Relaxed surfaces of Gd2NiFe (P63/mmc)

Miller indices refer to the conventional cell with roughly a = 4.1 Å, c = 12.6 Å. A slab's termination, or an adsorbate's site, needn't be the most stable one. Unless it was free, the lattice is the bulk crystal's, which may come from another functional.

A (0001) slab (2 Fe, 4 Gd and 2 Ni atoms, net moment 27.7 μB), relaxed in r2SCAN:
8
Lattice="3.9621 0 0 -1.9811 3.4313 0 0 0 26.1728" pbc="T T F"
Gd 0 2.288 7.776
Fe 1.981 1.144 9.608
Ni 0 0 9.663
Gd 0 2.288 11.561
Gd 1.981 1.144 14.612
Ni 0 0 16.51
Fe 0 2.288 16.565
Gd 1.981 1.144 18.397

A (0001) slab with H2O added as an adsorbate (6 Fe, 12 Gd, 2 H, 6 Ni and 1 O atoms, net moment 82.4 μB), relaxed in r2SCAN with the first 12 atoms held:
27
Lattice="0 6.8626 0 -5.9432 3.4313 0 0 0 26.1728" pbc="T T F"
Gd -3.962 2.288 6.526
Gd 0 2.288 6.526
Gd -1.981 5.719 6.526
Ni 0 0 8.413
Fe -1.981 1.144 8.358
Ni -1.981 3.431 8.413
Fe -3.962 4.575 8.358
Fe 0 4.575 8.358
Ni -3.962 6.863 8.413
Gd -3.962 2.288 10.311
Gd 0 2.288 10.311
Gd -1.981 5.719 10.311
Gd -1.968 1.136 13.376
Gd -3.961 4.586 13.377
Gd -0.009 4.568 13.377
Fe -3.968 2.291 15.277
Ni -5.939 3.429 15.313
Ni -1.977 3.43 15.275
Fe -5.935 5.707 15.328
Fe -1.967 5.717 15.328
Ni -3.96 6.859 15.275
Gd -2.025 1.169 17.138
Gd -3.939 4.561 17.192
Gd -5.92 7.993 17.192
O -5.119 9.817 19.033
H -4.287 9.336 19.261
H -5.541 10.061 19.869

A (0001) slab with NH3 added as an adsorbate (6 Fe, 12 Gd, 3 H, 1 N and 6 Ni atoms, net moment 82.4 μB), relaxed in r2SCAN with the first 12 atoms held:
28
Lattice="0 6.8626 0 -5.9432 3.4313 0 0 0 26.1728" pbc="T T F"
Gd -3.962 2.288 6.526
Gd 0 2.288 6.526
Gd -1.981 5.719 6.526
Ni 0 0 8.413
Fe -1.981 1.144 8.358
Ni -1.981 3.431 8.413
Fe -3.962 4.575 8.358
Fe 0 4.575 8.358
Ni -3.962 6.863 8.413
Gd -3.962 2.288 10.311
Gd 0 2.288 10.311
Gd -1.981 5.719 10.311
Gd -1.981 1.144 13.381
Gd -3.962 4.575 13.381
Gd 0 4.575 13.381
Ni 0 0 15.282
Fe -3.966 2.29 15.32
Fe 0 2.283 15.32
Ni -1.981 3.431 15.287
Fe -1.978 5.721 15.32
Ni -3.962 6.863 15.286
Gd -1.981 1.144 17.174
Gd -3.962 4.575 17.174
Gd 0 4.575 17.174
N 0 0 19.361
H -5.936 4.372 19.755
H -0.819 6.398 19.755
H -5.132 9.817 19.755

A (0001) slab with NH3 added as an adsorbate (6 Fe, 12 Gd, 3 H, 1 N and 6 Ni atoms, net moment 82.4 μB), relaxed in r2SCAN with the first 12 atoms held:
28
Lattice="0 6.8626 0 -5.9432 3.4313 0 0 0 26.1728" pbc="T T F"
Gd -3.962 2.288 6.526
Gd 0 2.288 6.526
Gd -1.981 5.719 6.526
Ni 0 0 8.413
Fe -1.981 1.144 8.358
Ni -1.981 3.431 8.413
Fe -3.962 4.575 8.358
Fe 0 4.575 8.358
Ni -3.962 6.863 8.413
Gd -3.962 2.288 10.311
Gd 0 2.288 10.311
Gd -1.981 5.719 10.311
Gd -1.958 1.131 13.377
Gd -3.951 4.579 13.374
Gd -5.941 7.994 13.374
Fe -3.953 2.282 15.278
Ni -5.93 3.424 15.321
Ni -1.96 3.417 15.271
Fe -5.914 5.705 15.329
Fe -1.955 5.701 15.329
Ni -3.94 6.852 15.271
Gd -1.999 1.154 17.133
Gd -3.935 4.536 17.188
Gd -5.896 8.002 17.188
N -5.186 2.994 19.443
H -4.335 3.426 19.812
H -5.134 8.904 19.812
H -0.022 0.013 19.918

A (0001) slab with NH3 added as an adsorbate (6 Fe, 12 Gd, 3 H, 1 N and 6 Ni atoms, net moment 82.3 μB), relaxed in r2SCAN with the first 12 atoms held:
28
Lattice="0 6.8626 0 -5.9432 3.4313 0 0 0 26.1728" pbc="T T F"
Gd -3.962 2.288 6.526
Gd 0 2.288 6.526
Gd -1.981 5.719 6.526
Ni 0 0 8.413
Fe -1.981 1.144 8.358
Ni -1.981 3.431 8.413
Fe -3.962 4.575 8.358
Fe 0 4.575 8.358
Ni -3.962 6.863 8.413
Gd -3.962 2.288 10.311
Gd 0 2.288 10.311
Gd -1.981 5.719 10.311
Gd -1.964 1.134 13.383
Gd -3.962 4.595 13.383
Gd -0.017 4.565 13.383
Ni 0 0 15.29
Fe -3.962 2.288 15.26
Fe 0 2.288 15.335
Ni -1.981 3.432 15.29
Fe -1.981 5.719 15.335
Ni -3.962 6.862 15.29
Gd -1.994 1.151 17.171
Gd -3.962 4.56 17.171
Gd -5.931 8.014 17.171
N -3.962 2.288 19.442
H -3.148 2.761 19.831
H -3.959 8.208 19.831
H -4.779 9.618 19.831
